Relaxed structures from a DFT study of Ge on Rh's site at the 1/2⟨110⟩ 60° dislocation in Rh (Fm-3m)

They can include metastable forms and reference structures, such as a clean host or a free molecule. Learned potentials proposed many of the starting structures, and made any amorphous part.

The defect in the dipole's cell (GeRh629), relaxed in PBEsol with the first 420 atoms held:
630
Lattice="40.6923 0 -0.6684 1.2043 26.2167 0.6924 0 0 8.0214" pbc="T T T"
Rh 19.523 1.009 -0.283
Rh 39.639 9.877 -0.299
Rh 29.058 0.848 -0.168
Rh 24.29 0.858 -0.246
Rh 25.884 3.016 -0.175
Rh 21.156 3.115 -0.21
Rh 22.783 5.244 -0.15
Rh 38.204 7.618 -0.202
Rh 35.098 9.699 -0.171
Rh 36.579 11.949 -0.233
Rh 33.828 0.95 -0.06
Rh 30.61 3.037 -0.112
Rh 35.337 3.162 -0.056
Rh 27.461 5.187 -0.125
Rh 32.133 5.243 -0.098
Rh 36.815 5.379 -0.078
Rh 33.62 7.463 -0.122
Rh 38.6 1.124 0.007
Rh 40.088 3.338 0.003
Rh 2.021 7.829 0.24
Rh 33.509 24.956 0.602
Rh 0.868 5.543 0.703
Rh 35.343 20.712 0.672
Rh 36.815 22.917 0.705
Rh 38.303 25.131 0.701
Rh 2.701 1.299 0.774
Rh 40.088 20.876 0.786
Rh 41.566 23.092 0.764
Rh 7.524 1.367 0.937
Rh 4.237 3.482 0.891
Rh 40.325 14.306 0.942
Rh 38.699 18.637 0.91
Rh 17.13 1.117 1.041
Rh 12.33 1.321 1.006
Rh 9.119 3.534 1.036
Rh 40.47 7.722 1.049
Rh 38.845 12.043 1.031
Rh 37.264 16.377 1.008
Rh 26.672 0.838 1.121
Rh 21.91 0.917 1.071
Rh 23.523 3.05 1.142
Rh 18.78 3.206 1.115
Rh 13.991 3.427 1.091
Rh 5.761 5.64 1.101
Rh 37.373 9.78 1.11
Rh 35.793 14.118 1.095
Rh 31.446 0.884 1.229
Rh 28.246 3.013 1.191
Rh 25.124 5.201 1.198
Rh 29.797 5.202 1.227
Rh 20.435 5.313 1.179
Rh 34.471 5.305 1.249
Rh 15.682 5.508 1.171
Rh 10.679 5.668 1.161
Rh 31.317 7.41 1.23
Rh 35.918 7.533 1.186
Rh 13.092 7.872 1.235
Rh 32.817 9.634 1.207
Rh 34.31 11.87 1.167
Rh 36.211 1.033 1.312
Rh 32.972 3.09 1.255
Rh 37.709 3.246 1.306
Rh 39.172 5.462 1.281
Rh 8.712 7.89 1.279
Rh 14.644 9.988 1.295
Rh 10.167 10.113 1.344
Rh 4.257 7.856 1.431
Rh 5.706 10.07 1.444
Rh 7.198 12.293 1.428
Rh 11.697 12.292 1.371
Rh 13.247 14.443 1.402
Rh 8.709 14.504 1.432
Rh 2.382 25.305 1.436
Rh 2.685 12.212 1.54
Rh 4.172 14.444 1.496
Rh 1.112 16.556 1.548
Rh 5.676 16.668 1.478
Rh 10.244 16.691 1.451
Rh 2.59 18.792 1.498
Rh 7.199 18.879 1.478
Rh 11.812 18.861 1.483
Rh 4.077 21.012 1.474
Rh 13.427 21.012 1.526
Rh 8.749 21.069 1.501
Rh 5.6 23.218 1.488
Rh 7.151 25.407 1.544
Rh 1.209 9.975 1.613
Rh 15.054 23.141 1.586
Rh 10.326 23.24 1.551
Rh 11.919 25.398 1.622
Rh 16.687 25.248 1.658
Rh 31.1 24.913 1.846
Rh 34.413 22.821 1.972
Rh 35.906 25.035 1.999
Rh 0.304 1.219 2.051
Rh 1.797 3.434 2.077
Rh 37.731 20.793 2.1
Rh 39.194 23.009 2.075
Rh 40.692 25.222 2.07
Rh 5.11 1.342 2.204
Rh 40.986 18.722 2.196
Rh 9.931 1.367 2.315
Rh 6.673 3.512 2.323
Rh 3.327 5.594 2.303
Rh 41.111 12.137 2.288
Rh 39.531 16.474 2.272
Rh 36.434 18.532 2.334
Rh 24.29 0.858 2.428
Rh 19.523 1.009 2.391
Rh 14.732 1.227 2.363
Rh 16.392 3.313 2.441
Rh 11.568 3.517 2.406
Rh 39.639 9.877 2.374
Rh 36.579 11.949 2.441
Rh 38.059 14.212 2.351
Rh 35.003 16.28 2.438
Rh 29.058 0.848 2.506
Rh 25.884 3.016 2.499
Rh 21.156 3.115 2.464
Rh 22.783 5.244 2.524
Rh 27.461 5.187 2.549
Rh 18.073 5.403 2.511
Rh 13.223 5.612 2.504
Rh 8.193 5.663 2.482
Rh 38.204 7.618 2.472
Rh 35.098 9.699 2.502
Rh 33.828 0.95 2.613
Rh 30.61 3.037 2.562
Rh 35.337 3.162 2.617
Rh 32.133 5.243 2.576
Rh 36.815 5.379 2.596
Rh 33.62 7.463 2.552
Rh 15.296 7.746 2.563
Rh 10.905 7.923 2.589
Rh 38.6 1.124 2.681
Rh 40.088 3.338 2.677
Rh 6.492 7.859 2.666
Rh 7.936 10.096 2.723
Rh 12.404 10.082 2.652
Rh 9.446 12.31 2.731
Rh 4.946 12.263 2.812
Rh 6.442 14.485 2.795
Rh 10.978 14.492 2.751
Rh 3.393 16.621 2.843
Rh 7.96 16.694 2.798
Rh 12.528 16.655 2.783
Rh 4.893 18.845 2.82
Rh 9.506 18.885 2.816
Rh 1.739 20.95 2.801
Rh 6.413 21.054 2.822
Rh 3.238 23.165 2.794
Rh 4.764 25.371 2.82
Rh 2.021 7.829 2.913
Rh 3.464 10.04 2.855
Rh 1.901 14.385 2.884
Rh 11.086 21.055 2.852
Rh 7.963 23.243 2.859
Rh 12.687 23.206 2.908
Rh 9.538 25.418 2.928
Rh 14.3 25.339 2.979
Rh 35.343 20.712 3.346
Rh 33.509 24.956 3.276
Rh 2.701 1.299 3.447
Rh 0.868 5.543 3.376
Rh 36.815 22.917 3.379
Rh 41.566 23.092 3.438
Rh 38.303 25.131 3.375
Rh 40.088 20.876 3.459
Rh 7.524 1.367 3.611
Rh 4.237 3.482 3.565
Rh 40.325 14.306 3.616
Rh 38.699 18.637 3.584
Rh 21.91 0.917 3.744
Rh 17.13 1.117 3.714
Rh 12.33 1.321 3.679
Rh 9.119 3.534 3.71
Rh 40.47 7.722 3.722
Rh 38.845 12.043 3.705
Rh 37.264 16.377 3.682
Rh 26.672 0.838 3.795
Rh 23.523 3.05 3.816
Rh 18.78 3.206 3.788
Rh 13.991 3.427 3.765
Rh 15.682 5.508 3.845
Rh 5.761 5.64 3.775
Rh 10.679 5.668 3.835
Rh 37.373 9.78 3.784
Rh 34.31 11.87 3.84
Rh 35.793 14.118 3.769
Rh 31.446 0.884 3.903
Rh 28.247 3.013 3.864
Rh 32.972 3.09 3.929
Rh 25.124 5.201 3.871
Rh 29.797 5.202 3.901
Rh 20.435 5.313 3.852
Rh 34.471 5.305 3.923
Rh 31.317 7.41 3.904
Rh 35.918 7.533 3.86
Rh 13.092 7.872 3.909
Rh 32.817 9.634 3.881
Rh 36.211 1.033 3.985
Rh 37.709 3.246 3.98
Rh 39.172 5.462 3.955
Rh 8.712 7.89 3.953
Rh 14.644 9.988 3.969
Rh 10.167 10.113 4.018
Rh 11.697 12.292 4.044
Rh 4.257 7.856 4.105
Rh 5.706 10.07 4.117
Rh 7.198 12.293 4.102
Rh 13.247 14.443 4.076
Rh 8.709 14.504 4.106
Rh 10.244 16.691 4.125
Rh 4.077 21.012 4.148
Rh 2.382 25.305 4.11
Rh 2.685 12.212 4.213
Rh 4.172 14.444 4.17
Rh 1.112 16.556 4.222
Rh 5.676 16.668 4.152
Rh 2.59 18.792 4.172
Rh 7.199 18.879 4.152
Rh 11.812 18.861 4.156
Rh 13.427 21.012 4.2
Rh 8.749 21.069 4.175
Rh 5.6 23.218 4.161
Rh 10.326 23.24 4.225
Rh 7.151 25.407 4.217
Rh 1.209 9.975 4.286
Rh 15.054 23.141 4.26
Rh 16.687 25.248 4.332
Rh 11.919 25.398 4.295
Rh 31.1 24.913 4.519
Rh 34.413 22.821 4.646
Rh 0.304 1.219 4.725
Rh 39.194 23.009 4.749
Rh 35.906 25.035 4.672
Rh 40.692 25.222 4.744
Rh 1.797 3.434 4.751
Rh 37.731 20.793 4.774
Rh 5.11 1.342 4.877
Rh 39.531 16.474 4.946
Rh 40.986 18.722 4.87
Rh 14.732 1.227 5.036
Rh 9.931 1.367 4.989
Rh 6.672 3.512 4.996
Rh 3.327 5.594 4.977
Rh 39.639 9.877 5.048
Rh 41.111 12.137 4.962
Rh 38.059 14.212 5.025
Rh 36.434 18.532 5.008
Rh 24.29 0.858 5.102
Rh 19.523 1.009 5.065
Rh 21.156 3.115 5.138
Rh 16.392 3.313 5.115
Rh 11.568 3.517 5.079
Rh 38.204 7.618 5.146
Rh 36.579 11.949 5.114
Rh 35.003 16.28 5.112
Rh 29.058 0.848 5.18
Rh 25.884 3.016 5.173
Rh 30.61 3.037 5.236
Rh 22.783 5.244 5.198
Rh 27.461 5.187 5.223
Rh 32.133 5.243 5.25
Rh 18.073 5.403 5.184
Rh 13.223 5.612 5.177
Rh 8.193 5.663 5.156
Rh 33.62 7.463 5.226
Rh 15.296 7.746 5.237
Rh 35.098 9.699 5.176
Rh 33.828 0.95 5.287
Rh 35.337 3.162 5.291
Rh 40.088 3.338 5.35
Rh 36.815 5.379 5.27
Rh 6.492 7.859 5.34
Rh 10.905 7.923 5.263
Rh 12.404 10.082 5.325
Rh 38.6 1.124 5.354
Rh 7.936 10.096 5.397
Rh 9.446 12.31 5.404
Rh 10.978 14.492 5.425
Rh 3.464 10.04 5.529
Rh 4.946 12.263 5.486
Rh 6.442 14.485 5.469
Rh 3.393 16.621 5.517
Rh 7.96 16.694 5.472
Rh 12.528 16.655 5.456
Rh 4.893 18.845 5.494
Rh 9.506 18.885 5.49
Rh 1.739 20.95 5.475
Rh 6.413 21.054 5.496
Rh 11.086 21.055 5.526
Rh 3.238 23.165 5.468
Rh 7.963 23.243 5.533
Rh 4.764 25.371 5.494
Rh 2.021 7.829 5.587
Rh 1.901 14.385 5.557
Rh 12.687 23.206 5.582
Rh 9.538 25.418 5.602
Rh 14.3 25.339 5.653
Rh 33.509 24.956 5.95
Rh 0.868 5.543 6.05
Rh 35.343 20.712 6.02
Rh 38.303 25.131 6.049
Rh 2.701 1.299 6.121
Rh 40.088 20.876 6.133
Rh 36.815 22.917 6.052
Rh 41.566 23.092 6.112
Rh 4.237 3.482 6.239
Rh 7.524 1.367 6.284
Rh 40.325 14.306 6.29
Rh 38.699 18.637 6.258
Rh 21.91 0.917 6.418
Rh 17.13 1.117 6.388
Rh 12.33 1.321 6.353
Rh 13.991 3.427 6.438
Rh 9.119 3.534 6.383
Rh 5.761 5.64 6.449
Rh 40.47 7.722 6.396
Rh 38.845 12.043 6.378
Rh 35.793 14.118 6.442
Rh 37.264 16.377 6.356
Rh 26.672 0.838 6.469
Rh 23.523 3.05 6.489
Rh 28.247 3.013 6.538
Rh 18.78 3.206 6.462
Rh 25.124 5.201 6.545
Rh 20.435 5.313 6.526
Rh 15.682 5.508 6.518
Rh 10.679 5.668 6.509
Rh 35.918 7.533 6.533
Rh 37.373 9.78 6.457
Rh 34.31 11.87 6.514
Rh 31.446 0.884 6.576
Rh 32.972 3.09 6.603
Rh 29.797 5.202 6.575
Rh 34.471 5.305 6.596
Rh 39.172 5.462 6.629
Rh 31.317 7.41 6.577
Rh 8.712 7.89 6.627
Rh 13.092 7.872 6.583
Rh 32.817 9.634 6.554
Rh 14.644 9.988 6.643
Rh 36.211 1.033 6.659
Rh 37.709 3.246 6.654
Rh 10.167 10.113 6.691
Rh 11.697 12.292 6.718
Rh 4.257 7.856 6.778
Rh 5.706 10.071 6.791
Rh 7.198 12.293 6.775
Rh 4.172 14.444 6.843
Rh 13.247 14.443 6.75
Rh 8.709 14.504 6.78
Rh 5.676 16.668 6.826
Rh 10.244 16.691 6.799
Rh 2.59 18.792 6.846
Rh 7.199 18.879 6.826
Rh 11.812 18.861 6.83
Rh 4.077 21.012 6.821
Rh 8.749 21.069 6.848
Rh 5.6 23.218 6.835
Rh 2.382 25.305 6.784
Rh 2.685 12.212 6.887
Rh 1.112 16.556 6.895
Rh 13.427 21.012 6.874
Rh 15.054 23.141 6.934
Rh 10.326 23.24 6.898
Rh 7.151 25.407 6.891
Rh 1.209 9.975 6.96
Rh 16.687 25.248 7.006
Rh 11.919 25.398 6.969
Rh 31.1 24.913 7.193
Rh 34.413 22.821 7.319
Rh 35.906 25.035 7.346
Rh 0.304 1.219 7.398
Rh 1.797 3.434 7.424
Rh 37.731 20.793 7.447
Rh 39.194 23.009 7.422
Rh 40.692 25.222 7.417
Rh 40.986 18.722 7.544
Rh 5.11 1.342 7.551
Rh 41.111 12.137 7.635
Rh 39.531 16.474 7.62
Rh 14.732 1.227 7.71
Rh 9.931 1.367 7.662
Rh 6.672 3.512 7.67
Rh 3.327 5.594 7.651
Rh 38.059 14.212 7.698
Rh 36.434 18.532 7.681
Rh 16.392 3.313 7.788
Rh 11.568 3.517 7.753
Rh 8.193 5.663 7.829
Rh 35.003 16.28 7.785
Rh 18.073 5.403 7.858
Rh 13.223 5.612 7.851
Rh 15.296 7.746 7.911
Rh 10.905 7.924 7.936
Rh 6.492 7.859 8.014
Rh 12.404 10.082 7.999
Rh 7.936 10.096 8.07
Rh 9.446 12.31 8.078
Rh 6.442 14.485 8.143
Rh 10.978 14.492 8.1
Rh 7.96 16.694 8.146
Rh 12.528 16.655 8.131
Rh 1.739 20.95 8.149
Rh 3.238 23.165 8.142
Rh 3.464 10.04 8.202
Rh 4.946 12.263 8.16
Rh 1.901 14.385 8.232
Rh 3.393 16.621 8.191
Rh 4.893 18.845 8.168
Rh 9.506 18.885 8.164
Rh 6.413 21.054 8.171
Rh 11.086 21.055 8.2
Rh 7.963 23.243 8.207
Rh 4.764 25.371 8.168
Rh 12.687 23.206 8.256
Rh 14.3 25.339 8.327
Rh 9.538 25.418 8.276
Rh 33.526 14.042 -0.163
Rh 24.398 7.394 -0.108
Rh 29.012 7.376 -0.103
Rh 19.805 7.524 -0.113
Rh 25.967 9.559 -0.078
Rh 30.535 9.586 -0.103
Rh 21.406 9.662 -0.066
Rh 27.501 11.75 -0.058
Rh 32.039 11.811 -0.12
Rh 29.012 13.963 -0.05
Rh 22.966 11.81 -0.029
Rh 24.513 13.962 -0.001
Rh 26.031 16.137 0.027
Rh 27.501 18.362 0.1
Rh 23.118 18.414 0.161
Rh 25.53 20.587 0.22
Rh 30.447 20.614 0.276
Rh 27.093 22.721 0.343
Rh 22.218 22.834 0.29
Rh 23.881 24.936 0.372
Rh 28.687 24.889 0.44
Rh 31.972 22.772 0.484
Rh 34.19 18.425 1.138
Rh 22.096 7.445 1.226
Rh 26.705 7.371 1.234
Rh 17.535 7.624 1.223
Rh 28.252 9.559 1.25
Rh 31.266 13.991 1.237
Rh 32.744 16.215 1.198
Rh 23.682 9.595 1.265
Rh 19.139 9.757 1.275
Rh 25.236 11.753 1.296
Rh 29.77 11.769 1.253
Rh 20.703 11.896 1.317
Rh 16.198 12.117 1.34
Rh 26.763 13.943 1.321
Rh 28.276 16.158 1.327
Rh 22.264 14.035 1.36
Rh 17.766 14.253 1.382
Rh 23.807 16.177 1.4
Rh 19.325 16.389 1.432
Rh 14.808 16.589 1.444
Rh 29.72 18.398 1.386
Rh 25.307 18.327 1.466
Rh 20.912 18.51 1.498
Rh 16.405 18.732 1.492
Rh 18.138 20.853 1.542
Rh 28.013 20.589 1.572
Rh 22.984 20.658 1.56
Rh 24.646 22.742 1.648
Rh 19.817 22.944 1.613
Rh 32.882 20.66 1.746
Rh 29.535 22.742 1.728
Rh 26.28 24.889 1.736
Rh 21.478 25.03 1.69
Rh 33.526 14.042 2.511
Rh 24.398 7.393 2.566
Rh 29.012 7.376 2.571
Rh 19.805 7.524 2.561
Rh 25.965 9.568 2.596
Rh 30.535 9.586 2.571
Rh 21.406 9.665 2.606
Rh 16.886 9.868 2.619
Rh 27.506 11.748 2.615
Rh 22.967 11.811 2.645
Rh 32.039 11.81 2.554
Rh 29.015 13.957 2.621
Rh 30.495 16.184 2.609
Rh 31.953 18.398 2.621
Rh 18.448 12.002 2.666
Rh 13.949 12.223 2.691
Rh 24.518 13.96 2.676
Rh 20.015 14.142 2.71
Rh 15.512 14.36 2.73
Rh 26.044 16.137 2.709
Rh 21.571 16.274 2.757
Rh 17.084 16.498 2.777
Rh 23.118 18.389 2.822
Rh 27.501 18.357 2.774
Rh 18.674 18.635 2.832
Rh 14.115 18.808 2.825
Rh 25.52 20.586 2.894
Rh 30.447 20.615 2.95
Rh 20.527 20.751 2.885
Rh 15.776 20.943 2.873
Rh 17.43 23.051 2.937
Rh 27.089 22.719 3.016
Rh 22.226 22.827 2.964
Rh 23.88 24.934 3.046
Rh 19.08 25.14 3.011
Rh 28.685 24.888 3.113
Rh 31.972 22.772 3.158
Rh 34.189 18.426 3.812
Rh 22.096 7.446 3.899
Rh 26.704 7.371 3.905
Rh 17.535 7.624 3.897
Rh 23.682 9.595 3.939
Rh 28.252 9.559 3.924
Rh 19.139 9.757 3.947
Rh 29.77 11.769 3.929
Rh 31.266 13.991 3.912
Rh 32.744 16.214 3.869
Rh 25.238 11.749 3.964
Rh 20.702 11.896 3.994
Rh 16.198 12.117 4.014
Rh 26.766 13.942 3.987
Rh 22.265 14.033 4.03
Rh 28.278 16.157 4.002
Rh 17.765 14.252 4.058
Rh 23.81 16.17 4.073
Rh 19.326 16.388 4.109
Rh 14.808 16.588 4.115
Rh 25.306 18.329 4.141
Rh 29.718 18.399 4.063
Rh 20.919 18.509 4.164
Rh 16.405 18.732 4.166
Rh 28.012 20.59 4.244
Rh 22.974 20.65 4.228
Rh 18.137 20.853 4.217
Rh 24.642 22.74 4.323
Rh 19.818 22.944 4.286
Rh 32.883 20.661 4.419
Rh 29.535 22.742 4.402
Rh 26.278 24.888 4.41
Rh 21.478 25.031 4.363
Rh 24.398 7.393 5.24
Rh 29.012 7.376 5.245
Rh 19.805 7.523 5.234
Rh 30.535 9.586 5.245
Rh 32.039 11.811 5.227
Rh 33.526 14.043 5.185
Rh 25.967 9.56 5.271
Rh 21.405 9.662 5.279
Rh 16.886 9.868 5.293
Rh 27.502 11.75 5.29
Rh 22.966 11.807 5.319
Rh 18.446 12.002 5.339
Rh 24.52 13.942 5.339
Rh 29.012 13.962 5.296
Rh 30.506 16.184 5.283
Rh 31.953 18.399 5.295
Rh 13.949 12.223 5.365
Rh 20.016 14.139 5.385
Rh 15.511 14.36 5.404
Rh 26.032 16.135 5.388
Rh 21.583 16.27 5.439
Rh 27.498 18.363 5.45
Rh 17.072 16.499 5.451
Rh 23.127 18.389 5.505
Rh 18.679 18.63 5.503
Rh 14.115 18.807 5.498
Rh 15.775 20.943 5.547
Rh 25.526 20.588 5.567
Rh 30.447 20.614 5.623
Rh 20.529 20.748 5.558
Rh 22.217 22.833 5.639
Rh 17.43 23.05 5.611
Rh 27.092 22.721 5.69
Rh 23.88 24.935 5.72
Rh 19.08 25.14 5.685
Rh 31.972 22.772 5.832
Rh 28.686 24.889 5.787
Rh 32.746 16.215 6.544
Rh 34.19 18.426 6.485
Rh 22.096 7.446 6.573
Rh 26.705 7.369 6.58
Rh 17.536 7.626 6.571
Rh 23.682 9.6 6.613
Rh 28.252 9.56 6.598
Rh 19.142 9.762 6.622
Rh 25.234 11.756 6.643
Rh 29.77 11.77 6.602
Rh 31.265 13.991 6.586
Rh 20.699 11.888 6.666
Rh 16.198 12.118 6.688
Rh 26.765 13.941 6.666
Rh 22.266 14.028 6.704
Rh 17.768 14.255 6.731
Ge 23.811 16.155 6.744
Rh 28.272 16.16 6.677
Rh 29.716 18.396 6.735
Rh 19.33 16.386 6.781
Rh 14.807 16.589 6.791
Rh 25.302 18.324 6.815
Rh 20.919 18.512 6.84
Rh 16.406 18.731 6.839
Rh 22.997 20.65 6.899
Rh 28.013 20.592 6.918
Rh 18.137 20.853 6.89
Rh 24.644 22.74 6.996
Rh 19.818 22.943 6.96
Rh 21.478 25.03 7.037
Rh 32.882 20.661 7.093
Rh 29.538 22.743 7.076
Rh 26.281 24.888 7.084
Rh 16.887 9.868 7.966
Rh 18.447 12.003 8.014
Rh 13.949 12.223 8.038
Rh 30.506 16.184 7.954
Rh 31.953 18.399 7.969
Rh 20.016 14.14 8.056
Rh 15.511 14.359 8.077
Rh 21.586 16.274 8.098
Rh 17.072 16.499 8.123
Rh 18.677 18.631 8.178
Rh 14.115 18.807 8.172
Rh 20.53 20.747 8.232
Rh 15.775 20.943 8.22
Rh 17.43 23.05 8.285
Rh 19.08 25.14 8.359
